Relaxed structures: Ibam SiS2(010) on P4/nmm SrHBr(001)

5 cells of SiS2(010) on 8 of SrHBr(001), with [201] along [110]; the film is strained by −3.5% and −4.5% in the plane and +4.8% along its normal. The learned potential PET-MAD placed the film on the substrate, for up to three pairs of terminations. DFT then relaxed up to 6 Å on each side of the interface, with the rest of the substrate held and the rest of the film rigid, and the same atoms of each slab alone.

The interface (48 Br, 48 H, 80 S, 40 Si and 48 Sr atoms), relaxed in r2SCAN+rVV10:
264
Lattice="8.4264 8.4264 0 -8.4264 8.4264 0 0 0 53.76" pbc="T T F"
Br -2.107 4.216 6.761
Br 2.106 4.216 6.761
Br -6.32 8.429 6.761
Br -2.107 8.429 6.761
Br 2.106 8.429 6.761
Br 6.319 8.429 6.761
Br -2.107 12.642 6.761
Br 2.106 12.642 6.761
Sr 0.001 2.108 8.038
Sr -4.212 6.322 8.038
Sr 0.001 6.322 8.038
Sr 4.214 6.322 8.038
Sr -4.212 10.535 8.038
Sr 0.001 10.535 8.038
Sr 4.214 10.535 8.038
Sr 0.001 14.748 8.038
H 0.002 0.003 9.375
H 2.102 2.108 9.374
H -4.211 4.216 9.375
H 0.002 4.216 9.375
H 4.215 4.216 9.375
H -2.112 6.321 9.374
H 2.102 6.321 9.374
H 6.315 6.321 9.374
H -4.211 8.429 9.375
H 0.002 8.429 9.375
H 4.215 8.429 9.375
H -2.112 10.534 9.374
H 2.102 10.534 9.374
H 6.315 10.534 9.374
H 0.002 12.642 9.375
H 2.101 14.748 9.374
Sr -2.113 4.215 10.724
Sr 2.1 4.215 10.724
Sr -6.327 8.429 10.724
Sr -2.113 8.429 10.724
Sr 2.1 8.429 10.724
Sr 6.313 8.429 10.724
Sr -2.113 12.642 10.724
Sr 2.1 12.642 10.724
Br 0 2.107 11.901
Br -4.213 6.32 11.901
Br 0 6.32 11.901
Br 4.213 6.32 11.901
Br -4.213 10.533 11.901
Br 0 10.533 11.901
Br 4.213 10.533 11.901
Br 0 14.746 11.901
Br -2.107 4.213 14.097
Br 2.107 4.213 14.097
Br -6.32 8.426 14.097
Br -2.107 8.426 14.097
Br 2.107 8.426 14.097
Br 6.32 8.426 14.097
Br -2.107 12.64 14.097
Br 2.107 12.64 14.097
Sr 0 2.107 15.259
Sr -4.213 6.32 15.259
Sr 0 6.32 15.259
Sr 4.213 6.32 15.259
Sr -4.213 10.533 15.259
Sr 0 10.533 15.259
Sr 4.213 10.533 15.259
Sr 0 14.746 15.259
H 0 0 16.621
H -2.107 2.107 16.621
H 2.107 2.107 16.621
H -4.213 4.213 16.621
H 0 4.213 16.621
H 4.213 4.213 16.621
H -6.32 6.32 16.621
H -2.107 6.32 16.621
H 2.107 6.32 16.621
H 6.32 6.32 16.621
H -4.213 8.426 16.621
H 0 8.426 16.621
H 4.213 8.426 16.621
H -2.107 10.533 16.621
H 2.107 10.533 16.621
H 0 12.64 16.621
Sr -2.107 4.213 17.982
Sr 2.107 4.213 17.982
Sr -6.32 8.426 17.982
Sr -2.107 8.426 17.982
Sr 2.107 8.426 17.982
Sr 6.32 8.426 17.982
Sr -2.107 12.64 17.982
Sr 2.107 12.64 17.982
Br 0 2.107 19.144
Br -4.213 6.32 19.144
Br 0 6.32 19.144
Br 4.213 6.32 19.144
Br -4.213 10.533 19.144
Br 0 10.533 19.144
Br 4.213 10.533 19.144
Br 0 14.746 19.144
Br -2.107 4.213 21.34
Br 2.107 4.213 21.34
Br -6.32 8.426 21.34
Br -2.107 8.426 21.34
Br 2.107 8.426 21.34
Br 6.32 8.426 21.34
Br -2.107 12.64 21.34
Br 2.107 12.64 21.34
Sr -0.006 2.109 22.515
Sr -4.21 6.317 22.477
Sr -0.002 6.319 22.497
Sr 4.208 6.322 22.477
Sr -4.213 10.533 22.49
Sr 0.007 10.53 22.515
Sr 4.213 10.533 22.496
Sr -0.001 14.746 22.494
H -0.007 4.226 23.84
H 4.21 4.226 23.826
H -6.303 6.316 23.832
H -2.118 6.316 23.846
H 2.112 6.323 23.845
H 6.3 6.323 23.831
H -4.21 8.414 23.827
H 0.005 8.411 23.842
H -6.312 10.534 23.822
H -2.112 10.531 23.823
H 2.128 10.529 23.844
H 6.299 10.535 23.844
H 0.006 12.649 23.825
H -0.007 16.842 23.825
H -4.209 4.223 23.852
H 4.207 8.416 23.851
Sr -2.116 4.222 25.207
Sr 2.113 4.216 25.169
Sr -6.312 8.419 25.154
Sr -2.115 8.422 25.17
Sr 2.113 8.415 25.205
Sr 6.307 8.415 25.177
Sr -2.115 12.647 25.154
Sr 2.119 12.65 25.181
Br 0.006 2.093 26.314
Br 0.005 10.546 26.316
Br -0.01 6.311 26.424
Br -4.209 10.536 26.367
Br 4.216 10.532 26.446
Br -0.007 14.743 26.367
Br 4.205 6.29 26.479
Br -4.218 6.351 26.482
S -1.87 5.088 29.464
S 1.648 7.486 29.483
S 4.972 8.643 29.597
S 3.221 12.384 29.568
S 3.15 3.555 29.677
S -6.931 7.04 29.689
S -3.393 9.002 29.694
S -1.714 13.997 29.67
S -0.065 2.07 29.778
S -0.18 10.493 29.773
Si -3.513 4.554 30.694
Si 3.283 8.032 30.718
Si -0.999 3.666 30.79
Si 5.771 7.09 30.805
Si 0.763 8.909 30.797
Si 2.428 13.925 30.799
Si 1.546 2.875 30.888
Si -1.785 9.694 30.893
Si -4.332 10.499 30.863
Si -0.112 14.723 30.863
S -2.67 3.055 31.939
S 0.602 4.454 31.948
S -4.295 6.136 31.877
S 4.072 6.439 31.884
S 7.355 7.765 32.046
S -0.836 8.121 31.957
S 2.427 9.531 31.953
S 0.844 13.238 32.031
S -5.939 9.819 32.073
S -2.723 11.191 32.063
S -0.173 1.912 34.62
S 3.309 3.928 34.625
S -1.747 5.613 34.625
S 1.512 6.968 34.62
S -6.803 7.298 34.625
S -3.544 8.653 34.62
S 4.994 8.984 34.625
S -0.062 10.669 34.625
S 3.197 12.024 34.62
S -1.859 13.709 34.62
Si 2.41 5.449 35.795
Si -0.116 6.292 35.796
Si -2.645 7.134 35.795
Si -5.172 7.978 35.796
Si -7.701 8.819 35.795
Si 6.625 9.663 35.796
Si 4.096 10.504 35.795
Si 1.569 11.348 35.796
Si -0.96 12.19 35.795
Si -3.487 13.033 35.796
S -2.701 2.756 36.968
S 0.78 4.775 36.973
S 4.04 6.126 36.968
S -4.276 6.46 36.973
S -1.016 7.811 36.968
S 7.521 8.146 36.973
S -6.072 9.497 36.968
S 2.466 9.831 36.973
S -2.59 11.516 36.973
S 0.669 12.867 36.968
S -0.061 2.243 39.601
S 3.197 3.597 39.596
S -1.859 5.282 39.596
S -6.915 6.968 39.596
S 1.624 7.298 39.601
S 4.883 8.653 39.596
S -3.432 8.984 39.601
S -0.173 10.338 39.596
S 3.309 12.354 39.601
S -1.747 14.04 39.601
Si 1.569 2.922 40.772
Si -0.96 3.763 40.772
Si -3.487 4.607 40.772
Si 5.781 7.134 40.772
Si 3.254 7.978 40.772
Si 0.725 8.819 40.772
Si -1.802 9.663 40.772
Si -4.331 10.504 40.772
Si 2.411 13.875 40.772
Si -0.116 14.719 40.772
S -2.59 3.09 41.949
S 0.669 4.441 41.945
S -4.386 6.126 41.945
S 4.151 6.461 41.949
S 7.41 7.811 41.945
S -0.905 8.146 41.949
S 2.355 9.497 41.945
S -5.961 9.831 41.949
S -2.701 11.182 41.945
S 0.78 13.202 41.949
S -0.174 1.911 44.637
S 3.309 3.93 44.641
S -1.747 5.615 44.641
S 1.511 6.966 44.637
S -6.803 7.3 44.641
S -3.544 8.652 44.637
S 4.994 8.986 44.641
S -0.062 10.671 44.641
S 3.197 12.022 44.637
S -1.859 13.708 44.637
Si 2.411 5.45 45.814
Si -0.117 6.291 45.814
Si -2.645 7.135 45.814
Si -5.173 7.977 45.814
Si -7.701 8.821 45.814
Si 6.624 9.662 45.814
Si 4.096 10.506 45.814
Si 1.568 11.347 45.814
Si -0.96 12.191 45.814
Si -3.487 13.033 45.814
S -2.704 2.745 47.001
S 0.782 4.78 46.998
S 4.037 6.116 47.001
S -4.274 6.466 46.998
S -1.019 7.801 47.001
S 7.523 8.151 46.998
S -6.075 9.486 47.001
S 2.467 9.836 46.998
S -2.589 11.522 46.998
S 0.666 12.857 47.001

The strained slab of Ibam SiS2(010) alone (80 S and 40 Si atoms), relaxed in r2SCAN+rVV10:
120
Lattice="8.4264 8.4264 0 -8.4264 8.4264 0 0 0 30.72" pbc="T T F"
S -0.075 2.251 6.646
S 3.18 3.586 6.643
S -1.876 5.272 6.644
S -6.933 6.957 6.643
S 1.611 7.307 6.646
S 4.865 8.642 6.644
S -3.446 8.992 6.645
S -0.192 10.327 6.643
S 3.295 12.362 6.646
S -1.761 14.049 6.645
Si 1.554 2.921 7.83
Si -0.974 3.762 7.83
Si -3.503 4.606 7.83
Si 5.767 7.133 7.83
Si 3.238 7.977 7.831
Si 0.711 8.819 7.83
Si -1.818 9.662 7.83
Si -4.345 10.503 7.829
Si 2.396 13.874 7.83
Si -0.133 14.717 7.83
S -2.604 3.087 9.005
S 0.655 4.437 9.007
S -4.402 6.123 9.008
S 4.137 6.458 9.005
S 7.395 7.808 9.007
S -0.919 8.143 9.004
S 2.339 9.494 9.008
S -5.974 9.828 9.004
S -2.716 11.179 9.007
S 0.766 13.199 9.005
S -0.187 1.913 11.697
S 3.295 3.929 11.701
S -1.761 5.615 11.701
S 1.498 6.969 11.697
S -6.817 7.3 11.701
S -3.558 8.655 11.697
S 4.98 8.985 11.701
S -0.076 10.671 11.701
S 3.183 12.025 11.697
S -1.873 13.71 11.697
Si 2.396 5.45 12.872
Si -0.13 6.294 12.873
Si -2.659 7.135 12.872
Si -5.186 7.979 12.873
Si -7.715 8.821 12.872
Si 6.611 9.665 12.873
Si 4.082 10.506 12.872
Si 1.555 11.35 12.873
Si -0.974 12.191 12.872
Si -3.501 13.035 12.873
S -2.715 2.757 14.045
S 0.766 4.777 14.049
S 4.026 6.128 14.045
S -4.29 6.462 14.049
S -1.03 7.813 14.045
S 7.507 8.147 14.049
S -6.086 9.498 14.045
S 2.451 9.833 14.049
S -2.604 11.518 14.049
S 0.655 12.869 14.045
S -0.076 2.244 16.677
S 3.183 3.599 16.673
S -1.873 5.284 16.673
S -6.929 6.969 16.673
S 1.61 7.3 16.677
S 4.868 8.655 16.673
S -3.446 8.985 16.677
S -0.187 10.34 16.673
S 3.295 12.356 16.677
S -1.761 14.041 16.677
Si 1.555 2.923 17.849
Si -0.974 3.765 17.848
Si -3.501 4.609 17.849
Si 5.767 7.135 17.848
Si 3.24 7.979 17.849
Si 0.711 8.821 17.848
Si -1.816 9.665 17.849
Si -4.345 10.506 17.848
Si 2.396 13.877 17.848
Si -0.13 14.72 17.849
S -2.605 3.092 19.026
S 0.655 4.442 19.021
S -4.401 6.128 19.021
S 4.137 6.462 19.026
S 7.396 7.813 19.021
S -0.919 8.147 19.026
S 2.341 9.498 19.021
S -5.975 9.833 19.026
S -2.715 11.184 19.021
S 0.766 13.203 19.026
S -0.188 1.912 21.713
S 3.295 3.931 21.718
S -1.761 5.617 21.718
S 1.497 6.968 21.713
S -6.817 7.302 21.718
S -3.558 8.653 21.713
S 4.98 8.987 21.718
S -0.076 10.672 21.718
S 3.183 12.024 21.713
S -1.873 13.709 21.713
Si 2.396 5.452 22.891
Si -0.131 6.293 22.891
Si -2.659 7.137 22.891
Si -5.187 7.978 22.891
Si -7.715 8.822 22.891
Si 6.61 9.664 22.891
Si 4.082 10.507 22.891
Si 1.554 11.349 22.891
Si -0.974 12.193 22.891
Si -3.502 13.034 22.891
S -2.718 2.747 24.078
S 0.768 4.782 24.075
S 4.023 6.117 24.078
S -4.288 6.467 24.075
S -1.033 7.803 24.078
S 7.509 8.153 24.075
S -6.089 9.488 24.078
S 2.453 9.838 24.075
S -2.603 11.523 24.075
S 0.652 12.858 24.078
